Relaxed surfaces of NdRhO3 (Pnma)

Miller indices refer to the conventional cell with roughly a = 12.0 Å, b = 7.7 Å, c = 5.3 Å. A slab's termination, or an adsorbate's site, needn't be the most stable one. Unless it was free, the lattice is the bulk crystal's, which may come from another functional.

A (301) slab (48 Nd, 144 O and 48 Rh atoms), relaxed in r2SCAN+rVV10 with the first 80 atoms held:
240
Lattice="7.6447 0 0 0 19.6372 0 0 0 35.7986" pbc="T T F"
O 5.734 7.466 14.988
O 0.391 19.529 14.975
O 3.431 19.529 14.975
Nd 1.911 1.814 15.059
O 0.339 14.412 15.208
O 3.483 14.412 15.208
Nd 5.734 18.377 15.311
O 0.391 9.149 15.417
O 3.431 9.149 15.417
Nd 5.734 13.26 15.379
Rh 3.856 7.075 15.629
Rh 7.611 7.075 15.629
Nd 5.734 2.932 15.781
O 4.161 5.025 15.756
O 7.306 5.025 15.756
O 1.911 16.802 16.022
O 1.911 6.767 16.192
O 1.911 11.691 16.197
Rh 3.856 16.182 16.19
Rh 7.611 16.182 16.19
O 5.734 0.754 16.424
Rh 0.034 10.977 16.427
Rh 3.788 10.977 16.427
O 5.734 15.467 16.42
O 5.734 10.356 16.594
Nd 1.911 4.589 16.836
O 0.339 2.496 16.861
O 3.483 2.496 16.861
Rh 0.034 0.446 16.988
Rh 3.788 0.446 16.988
Nd 1.911 13.898 17.237
O 4.213 18.009 17.199
O 7.254 18.009 17.199
Nd 1.911 8.781 17.306
O 4.161 12.746 17.409
O 7.306 12.746 17.409
O 1.911 0.055 17.629
Nd 5.734 5.706 17.557
O 4.213 7.629 17.642
O 7.254 7.629 17.642
O 5.734 3.427 18.17
O 0.391 15.491 18.157
O 3.431 15.491 18.157
Nd 1.911 17.413 18.241
O 0.339 10.373 18.39
O 3.483 10.373 18.39
Nd 5.734 14.338 18.493
O 0.391 5.11 18.599
O 3.431 5.11 18.599
Nd 5.734 9.221 18.561
Rh 3.856 3.036 18.811
Rh 7.611 3.036 18.811
O 4.161 0.986 18.938
O 7.306 0.986 18.938
Nd 5.734 18.53 18.963
O 1.911 12.763 19.204
O 1.911 2.728 19.374
O 1.911 7.652 19.379
Rh 3.856 12.143 19.372
Rh 7.611 12.143 19.372
Rh 0.034 6.938 19.609
Rh 3.788 6.938 19.609
O 5.734 11.428 19.602
O 5.734 16.352 19.606
O 5.734 6.318 19.776
Nd 1.911 0.55 20.018
O 0.339 18.094 20.043
O 3.483 18.094 20.043
Rh 0.034 16.044 20.17
Rh 3.788 16.044 20.17
Nd 1.911 9.859 20.419
O 4.213 13.97 20.381
O 7.254 13.97 20.381
Nd 1.911 4.742 20.488
O 4.161 8.707 20.591
O 7.306 8.707 20.591
Nd 5.734 1.668 20.739
O 4.213 3.59 20.824
O 7.254 3.59 20.824
O 1.911 15.654 20.811
Nd 1.911 1.234 7.973
O 4.17 0.132 8.129
O 7.297 0.132 8.129
Nd 5.734 17.79 8.134
O 5.734 15.521 8.757
O 0.407 2.786 8.942
O 3.416 2.786 8.942
Nd 5.734 1.71 9.086
O 0.258 17.238 9.06
O 3.564 17.238 9.06
Rh 3.912 15.158 9.415
Rh 7.555 15.158 9.415
Nd 5.734 11.109 9.547
O 4.161 13.129 9.479
O 7.306 13.129 9.479
O 1.911 5.212 9.575
O 1.911 14.745 9.821
O 1.911 0.131 9.884
Rh 0.052 4.579 9.911
Rh 3.77 4.579 9.911
O 5.734 8.84 9.944
O 5.734 3.872 10.032
Rh 0.003 19.081 10.084
Rh 3.819 19.081 10.084
O 5.734 18.452 10.258
Nd 1.911 12.521 10.41
O 0.238 10.598 10.478
O 3.585 10.598 10.478
Rh 3.83 8.552 10.651
Rh 7.637 8.552 10.651
Nd 1.911 16.882 10.777
Nd 1.911 2.362 10.94
O 4.089 6.468 10.857
O 7.378 6.468 10.857
O 4.193 1.199 11.083
O 7.274 1.199 11.083
Nd 5.734 13.795 11.226
O 1.911 8.221 11.311
O 4.195 15.748 11.312
O 7.272 15.748 11.312
O 0.373 3.944 11.821
O 3.449 3.944 11.821
Nd 1.911 5.953 11.791
O 5.734 11.51 11.818
O 0.327 18.44 12.041
O 3.495 18.44 12.041
Nd 5.734 2.797 12.153
O 0.427 13.174 12.243
O 3.395 13.174 12.243
Nd 5.734 17.31 12.253
Nd 5.734 6.948 12.429
Rh 3.859 11.123 12.446
Rh 7.608 11.123 12.446
O 4.173 9.092 12.527
O 7.294 9.092 12.527
O 1.911 1.158 12.865
O 1.911 15.742 12.946
Rh 3.867 0.577 13.026
Rh 7.6 0.577 13.026
O 1.911 10.799 12.99
O 5.734 4.827 13.246
Rh 0.06 15.008 13.238
Rh 3.762 15.008 13.238
O 5.734 19.505 13.249
O 5.734 14.421 13.438
O 0.338 6.561 13.685
O 3.484 6.561 13.685
Nd 1.911 8.617 13.667
Rh 0.033 4.527 13.802
Rh 3.79 4.527 13.802
O 4.206 2.426 14.02
O 7.261 2.426 14.02
Nd 1.911 17.929 14.016
Nd 1.911 12.804 14.127
O 4.157 16.779 14.223
O 7.311 16.779 14.223
O 1.911 4.108 14.434
Nd 5.734 9.714 14.389
O 4.213 11.659 14.468
O 7.254 11.659 14.468
O 0.39 11.46 21.33
O 3.432 11.46 21.33
Nd 1.911 13.406 21.409
O 5.734 19.012 21.365
O 0.334 6.34 21.576
O 3.488 6.34 21.576
Nd 5.734 10.315 21.672
O 0.383 1.056 21.778
O 3.439 1.056 21.778
Nd 5.734 5.19 21.783
Rh 3.855 18.592 21.996
Rh 7.612 18.592 21.996
Nd 5.734 14.502 22.132
O 4.16 16.559 22.114
O 7.307 16.559 22.114
O 1.911 8.699 22.361
O 1.911 3.614 22.55
Rh 3.883 8.111 22.561
Rh 7.584 8.111 22.561
O 1.911 18.293 22.552
Rh 0.044 2.905 22.772
Rh 3.778 2.905 22.772
O 5.734 12.32 22.809
O 5.734 2.324 22.933
O 5.734 7.378 22.853
O 0.351 14.028 23.271
O 3.471 14.028 23.271
Rh 0.037 11.996 23.352
Rh 3.785 11.996 23.352
Nd 1.911 16.171 23.37
Nd 1.911 5.809 23.545
Nd 1.911 0.685 23.646
O 4.249 9.946 23.556
O 7.218 9.946 23.556
O 4.149 4.68 23.757
O 7.318 4.68 23.757
O 1.911 11.61 23.98
Nd 5.734 17.166 24.007
O 4.196 19.176 23.977
O 7.271 19.176 23.977
O 0.373 7.372 24.486
O 3.449 7.372 24.486
O 5.734 14.899 24.488
Nd 1.911 9.325 24.572
O 0.371 2.283 24.716
O 3.452 2.283 24.716
Nd 5.734 1.12 24.859
O 0.267 16.651 24.942
O 3.556 16.651 24.942
Nd 5.734 6.237 25.021
Rh 0.008 14.567 25.148
Rh 3.815 14.567 25.148
O 4.06 12.521 25.32
O 7.407 12.521 25.32
Nd 5.734 10.599 25.388
O 1.911 4.667 25.54
Rh 3.826 4.039 25.714
Rh 7.641 4.039 25.714
O 1.911 19.247 25.766
O 5.734 3.351 25.915
O 1.911 14.279 25.854
Rh 3.875 18.541 25.888
Rh 7.593 18.541 25.888
O 5.734 8.375 25.978
O 5.734 17.907 26.224
O 0.339 9.99 26.32
O 3.483 9.99 26.32
Nd 1.911 12.01 26.251
Rh 0.089 7.962 26.384
Rh 3.733 7.962 26.384
Nd 1.911 1.772 26.713
O 4.08 5.881 26.739
O 7.387 5.881 26.739
O 4.229 0.696 26.856
O 7.238 0.696 26.856
O 1.911 7.598 27.041
O 0.348 3.35 27.67
O 3.475 3.35 27.67
Nd 1.911 5.33 27.664
Nd 5.734 2.248 27.826

A (001) slab (24 Nd, 72 O and 24 Rh atoms), relaxed in r2SCAN+rVV10 with the first 54 atoms held:
120
Lattice="7.6447 0 0 0 12.1527 0 0 0 31.6601" pbc="T T F"
Nd 5.734 8.262 12.504
Rh 0.034 10.635 12.806
Rh 3.788 10.635 12.806
O 4.213 3.441 12.902
O 7.254 3.441 12.902
Nd 1.911 7.004 12.935
O 1.911 1.77 13.122
O 5.734 10.383 13.397
Nd 5.734 5.149 13.584
O 0.391 8.711 13.617
O 3.431 8.711 13.617
Rh 3.856 1.518 13.713
Rh 7.611 1.518 13.713
Nd 1.911 3.891 14.015
O 5.734 1.256 14.416
O 0.339 11.804 14.495
O 3.483 11.804 14.495
O 0.339 5.728 14.595
O 3.483 5.728 14.595
O 5.734 7.332 14.673
Nd 1.911 9.967 15.074
Rh 3.856 7.594 15.377
Rh 7.611 7.594 15.377
O 0.391 2.635 15.473
O 3.431 2.635 15.473
Nd 5.734 11.226 15.506
O 5.734 4.307 15.693
O 1.911 7.846 15.967
Nd 1.911 0.927 16.154
O 4.213 9.518 16.188
O 7.254 9.518 16.188
Rh 0.034 4.559 16.283
Rh 3.788 4.559 16.283
Nd 5.734 2.186 16.586
O 1.911 4.821 16.987
O 4.161 6.425 17.066
O 7.306 6.425 17.066
O 4.161 0.349 17.165
O 7.306 0.349 17.165
O 1.911 10.897 17.244
Nd 5.734 8.262 17.645
Rh 0.034 10.635 17.948
Rh 3.788 10.635 17.948
O 4.213 3.441 18.043
O 7.254 3.441 18.043
Nd 1.911 7.004 18.077
O 1.911 1.77 18.263
O 5.734 10.383 18.538
Nd 5.734 5.149 18.725
O 0.391 8.711 18.758
O 3.431 8.711 18.758
Rh 3.856 1.518 18.854
Rh 7.611 1.518 18.854
Nd 1.911 3.891 19.156
O 4.057 3.435 7.931
O 7.41 3.435 7.931
O 1.911 1.772 8.132
Nd 5.734 4.917 8.417
Rh 0.036 1.624 8.762
Rh 3.786 1.624 8.762
Nd 1.911 4.05 8.771
O 5.734 1.293 9.333
O 0.242 5.698 9.471
O 3.58 5.698 9.471
O 5.734 7.305 9.498
O 0.344 11.814 9.454
O 3.479 11.814 9.454
Nd 1.911 10.038 9.979
Rh 3.92 7.506 10.245
Rh 7.547 7.506 10.245
Nd 5.734 11.279 10.317
O 0.427 2.687 10.413
O 3.395 2.687 10.413
O 5.734 4.293 10.568
O 1.911 7.862 10.779
Nd 1.911 0.914 10.99
O 4.214 9.513 11
O 7.253 9.513 11
Rh 0.023 4.558 11.149
Rh 3.799 4.558 11.149
Nd 5.734 2.175 11.508
O 1.911 4.827 11.838
O 4.183 0.34 12.042
O 7.284 0.34 12.042
O 4.143 6.403 11.974
O 7.324 6.403 11.974
O 1.911 10.882 12.099
O 5.734 1.271 19.561
O 0.361 11.812 19.618
O 3.462 11.812 19.618
O 0.32 5.75 19.686
O 3.502 5.75 19.686
O 5.734 7.325 19.822
Nd 1.911 9.978 20.152
Rh 3.846 7.595 20.511
Rh 7.621 7.595 20.511
O 0.392 2.64 20.66
O 3.431 2.64 20.66
Nd 5.734 11.238 20.67
O 5.734 4.291 20.881
O 1.911 7.86 21.092
O 4.249 9.466 21.247
O 7.218 9.466 21.247
Nd 1.911 0.874 21.343
Rh 0.098 4.647 21.415
Rh 3.724 4.647 21.415
Nd 5.734 2.115 21.682
O 4.166 0.339 22.206
O 7.301 0.339 22.206
O 1.911 4.847 22.162
O 4.064 6.455 22.189
O 7.403 6.455 22.189
O 1.911 10.86 22.328
Nd 5.734 8.103 22.889
Rh 3.858 10.529 22.898
Rh 7.609 10.529 22.898
Nd 1.911 7.235 23.243
O 5.734 10.38 23.528
O 0.235 8.718 23.729
O 3.588 8.718 23.729

A (111) slab (40 Nd, 120 O and 40 Rh atoms), relaxed in r2SCAN+rVV10 with the first 80 atoms held:
200
Lattice="9.213 0 0 2.8695 12.8799 0 0 0 36.4222" pbc="T T F"
Rh 4.888 7.284 14.351
Nd 5.771 1.501 14.495
O 6.269 3.748 14.498
O 6.838 6.883 14.702
O 7.55 10.112 14.713
O 5.07 11.567 14.859
O 8.302 1.806 14.984
Rh 2.947 0.594 15.061
Nd 1.164 3.11 15.06
Nd 1.767 6.344 15.245
O 9.621 12.198 15.168
O 3.696 2.566 15.251
O 8.749 4.974 15.294
O 4.198 5.66 15.447
Rh 9.494 10.153 15.359
O 9.338 8.049 15.544
O 4.731 8.81 15.811
Nd 2.84 12.606 15.753
O 11.444 10.246 15.883
Rh 7.553 3.464 16.068
Rh 8.003 6.59 16.328
O 6.982 12.687 16.514
O 1.612 1.244 16.585
Nd 6.373 10.328 16.644
O 6.219 2.004 16.852
O 2.145 4.393 16.95
Rh 8.932 12.78 17.038
O 6.807 5.079 17.103
O 2.648 7.487 17.145
Nd 4.577 3.709 17.152
O 8.805 10.735 17.229
Nd 5.179 6.943 17.337
Rh 3.396 9.459 17.336
O 7.254 8.248 17.412
O 4.143 11.366 17.538
O 8.718 3.171 17.694
O 10.876 12.821 17.683
O 9.287 6.305 17.899
Nd 9.786 8.552 17.902
Rh 1.456 2.77 18.045
Rh 2.018 5.87 18.377
Nd 2.901 0.088 18.52
O 3.4 2.335 18.524
O 3.968 5.47 18.728
O 4.681 8.699 18.739
O 11.414 10.154 18.884
O 5.433 0.392 19.01
Nd 7.508 1.697 19.085
Rh 2.947 12.061 19.087
O 6.752 10.785 19.194
O 0.826 1.153 19.277
O 5.88 3.561 19.32
Nd 8.11 4.931 19.271
Rh 6.625 8.74 19.384
O 1.329 4.247 19.473
O 6.468 6.636 19.57
O 1.862 7.396 19.837
Nd 9.183 11.192 19.779
O 8.575 8.833 19.909
Rh 4.684 2.051 20.094
Rh 5.133 5.176 20.354
O 4.112 11.274 20.539
O 10.825 12.71 20.611
Nd 3.504 8.914 20.669
O 3.349 0.591 20.878
O 8.488 2.98 20.975
O 3.938 3.666 21.128
Rh 6.062 11.367 21.064
Nd 1.707 2.296 21.177
O 8.991 6.074 21.171
O 5.935 9.322 21.254
Nd 2.31 5.53 21.363
O 4.385 6.834 21.438
Rh 9.74 8.046 21.361
O 10.486 9.953 21.564
O 5.849 1.757 21.72
O 8.006 11.408 21.709
O 6.418 4.892 21.924
Nd 6.916 7.139 21.928
Rh 7.799 1.357 22.071
O 10.564 11.786 7.967
O 2.845 7.906 8.259
O 0.577 2.535 8.618
Rh 4.722 7.752 8.558
Nd 0.165 0.269 8.729
O 2.605 4.57 8.976
O 8.093 7.179 8.952
Nd 10.458 6.335 9.134
Nd 10.968 9.827 9.126
O 8.414 10.312 9.06
Rh 2.488 2.613 9.224
O 2.497 0.553 9.281
Rh 9.258 12.264 9.403
O 5.278 6.172 9.549
O 3.788 11.06 9.457
O 7.076 1.251 9.561
O 4.475 2.616 9.586
O 5.862 8.95 9.664
Nd 6.259 11.254 9.784
Rh 7.186 5.756 9.973
Rh 7.845 8.687 10.246
O 9.059 5.096 10.48
Nd 8.596 2.83 10.551
O 9.812 8.331 10.599
Nd 4.097 4.494 10.843
O 10.408 11.419 10.758
O 5.043 0.052 10.879
Rh 5.767 1.979 10.988
O 1.922 3.152 11.074
O 6.533 3.991 11.104
O 0.4 0.682 11.191
O 2.443 6.406 11.22
Rh 3.14 11.545 11.347
O 7.139 7.081 11.429
Nd 4.678 7.752 11.389
O 3.028 9.422 11.494
Nd 2.875 1.054 11.722
O 7.563 10.231 11.771
O 5.111 11.574 11.83
Rh 1.21 4.872 12.028
Rh 10.887 8.013 12.262
O 6.975 1.232 12.48
O 4.459 2.668 12.526
Nd 9.195 11.747 12.651
O 9.098 3.426 12.856
O 5.012 5.802 12.904
Rh 8.926 1.292 13.04
Nd 7.432 5.106 13.101
O 9.679 6.495 13.053
O 5.548 8.913 13.157
O 11.652 12.136 13.249
Nd 8.078 8.361 13.3
Rh 6.27 10.87 13.317
O 10.128 9.659 13.372
O 7.011 12.772 13.535
O 1.656 1.338 13.668
O 2.37 4.597 13.658
O 2.949 7.717 13.857
Nd 3.427 9.974 13.883
Rh 4.314 4.181 13.994
Rh 8.373 4.459 22.428
Nd 2.917 11.546 22.539
O 0.525 0.923 22.565
O 1.104 4.044 22.765
O 1.818 7.302 22.754
O 8.545 8.748 22.888
O 5.428 11.861 23.05
Nd 4.609 0.279 23.122
Rh 9.286 10.65 23.105
O 3.904 9.384 23.173
Nd 5.255 3.534 23.321
O 10.008 12.607 23.265
O 3.008 2.145 23.369
Rh 3.761 7.348 23.382
O 7.675 2.838 23.518
O 3.588 5.214 23.566
Nd 6.362 9.773 23.771
O 8.227 5.972 23.896
O 5.712 7.408 23.942
Rh 1.799 0.627 24.16
Rh 2.263 3.768 24.394
O 10.445 9.946 24.592
Nd 9.811 7.586 24.701
O 7.993 11.289 24.651
O 3.315 12.098 24.929
Nd 8.009 0.888 25.033
O 5.548 1.559 24.994
Rh 3.204 9.975 25.075
O 1.031 2.234 25.202
O 3.074 7.958 25.231
O 6.154 4.649 25.319
O 1.551 5.488 25.348
Rh 6.92 6.661 25.434
O 7.643 8.589 25.543
Nd 8.589 4.146 25.579
O 5.149 10.101 25.664
O 2.875 0.309 25.823
O 3.628 3.544 25.943
Nd 4.091 5.81 25.871
Rh 7.711 12.833 26.177
Rh 5.501 2.884 26.449
Nd 9.298 10.266 26.638
O 8.212 6.024 26.836
O 9.695 12.57 26.758
O 7.409 2.469 26.873
O 5.61 7.39 26.861
Rh 6.298 9.256 27.019
O 2.556 10.46 26.965
O 10.19 8.087 27.141
Rh 10.199 6.027 27.199
Nd 2.229 2.306 27.288
Nd 4.589 11.693 27.297
O 10.082 4.07 27.447
O 7.143 11.208 27.362
O 4.594 1.461 27.471
Nd 3.309 8.371 27.693
O 2.897 6.105 27.804
Rh 7.965 0.888 27.864
O 0.629 0.734 28.163
O 4.993 9.734 28.455
